Relaxed structures from a DFT study of these cases:
- Ta in place of one Ti atom 1.0 Å below the Si-terminated C54-TiSi2(111) surface; axes a < b < c
- Ta in place of one Ti atom 1.8 Å below the Si-terminated C54-TiSi2(111) surface; axes a < b < c
- Ta in place of one Ti atom 4.7 Å below the Si-terminated C54-TiSi2(111) surface; axes a < b < c

They can include metastable forms, forms that only their symmetry keeps from distorting, and reference structures, such as a clean host or a free molecule. Many lattices were held, and may come from another functional. Learned potentials proposed many of the starting structures, and made any amorphous part.

A slab (36 Si, 1 Ta and 17 Ti atoms), relaxed in rev-vdW-DF2 with the first 15 atoms held:
54
Lattice="7.6399 0 0 -3.5942 8.9087 0 0 0 24.4" pbc="T T F"
Si 1.923 2.756 5.5
Si -1.822 5.725 5.5
Si 2.073 8.695 5.5
Si 4.988 2.775 6.434
Si 1.243 5.744 6.434
Si -2.502 8.714 6.434
Ti 3.425 0.784 6.756
Ti -0.319 3.754 6.756
Ti 3.576 6.724 6.756
Ti 6.49 0.804 7.689
Ti 2.746 3.773 7.689
Ti -0.999 6.743 7.689
Si 1.183 1.783 8.011
Si 5.079 4.752 8.011
Si 1.334 7.722 8.011
Si 4.259 1.828 8.928
Si 0.513 4.797 8.929
Si 4.409 7.767 8.929
Si -1.104 2.857 9.217
Si 2.79 5.826 9.214
Si -0.955 8.797 9.214
Si 1.947 2.859 10.14
Si -1.799 5.827 10.143
Si 2.094 8.798 10.138
Ti 0.391 0.866 10.506
Ti 4.285 3.832 10.508
Ti 0.54 6.802 10.509
Ti 3.436 0.91 11.416
Ti -0.31 3.883 11.422
Ti 3.584 6.841 11.419
Si 5.781 1.847 11.724
Si 2.035 4.811 11.726
Si -1.711 7.787 11.728
Si 1.246 1.924 12.695
Si 5.128 4.889 12.703
Si 1.389 7.852 12.704
Si 3.518 2.925 13.001
Si -0.237 5.905 12.996
Si 3.648 8.873 12.956
Si -1.045 2.953 13.765
Si 2.847 5.923 13.753
Si -0.897 8.894 13.762
Ti 5.025 0.969 14.354
Ti 1.279 3.952 14.367
Ti -2.474 6.911 14.357
Ta 0.486 1.017 15.11
Ti 4.392 3.983 15.145
Ti 0.629 6.974 15.14
Si 2.816 2.112 15.519
Si -0.941 5.073 15.49
Si 2.925 8.041 15.562
Si 6.504 2.727 16.139
Si 2.779 5.699 16.108
Si -0.997 8.647 16.133

A slab (36 Si, 1 Ta and 17 Ti atoms), relaxed in rev-vdW-DF2 with the first 15 atoms held:
54
Lattice="7.6399 0 0 -3.5942 8.9087 0 0 0 24.4" pbc="T T F"
Si 1.923 2.756 5.5
Si -1.822 5.725 5.5
Si 2.073 8.695 5.5
Si 4.988 2.775 6.434
Si 1.243 5.744 6.434
Si -2.502 8.714 6.434
Ti 3.425 0.784 6.756
Ti -0.319 3.754 6.756
Ti 3.576 6.724 6.756
Ti 6.49 0.804 7.689
Ti 2.746 3.773 7.689
Ti -0.999 6.743 7.689
Si 1.183 1.783 8.011
Si 5.079 4.752 8.011
Si 1.334 7.722 8.011
Si 4.259 1.828 8.927
Si 0.515 4.798 8.925
Si 4.409 7.769 8.928
Si -1.104 2.86 9.209
Si 2.79 5.829 9.212
Si -0.955 8.802 9.213
Si 1.945 2.857 10.141
Si -1.8 5.825 10.138
Si 2.094 8.8 10.144
Ti 0.388 0.865 10.504
Ti 4.285 3.831 10.507
Ti 0.537 6.802 10.501
Ti 3.438 0.913 11.429
Ti -0.311 3.882 11.416
Ti 3.585 6.849 11.418
Si 5.784 1.848 11.724
Si 2.032 4.819 11.714
Si -1.704 7.781 11.711
Si 1.232 1.918 12.703
Si 5.13 4.89 12.701
Si 1.401 7.825 12.69
Si 3.499 2.951 12.98
Si -0.24 5.906 12.99
Si 3.67 8.866 12.988
Si 2.845 5.924 13.75
Si -1.04 2.985 13.758
Si -0.946 8.904 13.751
Ta 5.012 0.974 14.321
Ti 1.283 3.947 14.355
Ti -2.47 6.912 14.359
Ti 0.476 1.03 15.136
Ti 4.376 3.991 15.129
Ti 0.634 6.963 15.129
Si 2.791 2.108 15.514
Si -0.95 5.063 15.492
Si 2.956 8.046 15.53
Si 6.492 2.713 16.13
Si 2.766 5.707 16.107
Si -0.966 8.677 16.114

A slab (36 Si, 1 Ta and 17 Ti atoms), relaxed in rev-vdW-DF2 with the first 15 atoms held:
54
Lattice="7.6399 0 0 -3.5942 8.9087 0 0 0 24.4" pbc="T T F"
Si 1.923 2.756 5.5
Si -1.822 5.725 5.5
Si 2.073 8.695 5.5
Si 4.988 2.775 6.434
Si 1.243 5.744 6.434
Si -2.502 8.714 6.434
Ti 3.425 0.784 6.756
Ti -0.319 3.754 6.756
Ti 3.576 6.724 6.756
Ti 6.49 0.804 7.689
Ti 2.746 3.773 7.689
Ti -0.999 6.743 7.689
Si 1.183 1.783 8.011
Si 5.079 4.752 8.011
Si 1.334 7.722 8.011
Si 4.269 1.836 8.914
Si 0.509 4.808 8.925
Si 4.409 7.763 8.932
Si -1.1 2.858 9.215
Si 2.79 5.828 9.214
Si -0.966 8.806 9.179
Si 1.935 2.874 10.138
Si -1.798 5.828 10.14
Si 2.109 8.793 10.134
Ti 0.399 0.86 10.513
Ti 4.284 3.828 10.512
Ti 0.54 6.807 10.515
Ta 3.438 0.912 11.425
Ti -0.308 3.88 11.425
Ti 3.577 6.85 11.424
Si 5.826 1.832 11.729
Si 2.034 4.814 11.725
Si -1.718 7.746 11.753
Si 1.223 1.919 12.72
Si 5.138 4.883 12.706
Si 1.395 7.846 12.716
Si 3.494 2.972 13.011
Si -0.23 5.903 13.002
Si 3.665 8.869 13.007
Si -1.061 2.962 13.766
Si 2.847 5.917 13.764
Si -0.913 8.882 13.788
Ti 5.02 0.969 14.352
Ti 1.275 3.942 14.359
Ti -2.469 6.906 14.358
Ti 0.639 6.976 15.147
Ti 0.489 1.03 15.153
Ti 4.385 4.002 15.151
Si 2.805 2.105 15.499
Si -0.94 5.082 15.51
Si 2.956 8.049 15.513
Si 6.516 2.737 16.123
Si 2.764 5.706 16.123
Si -0.975 8.673 16.142
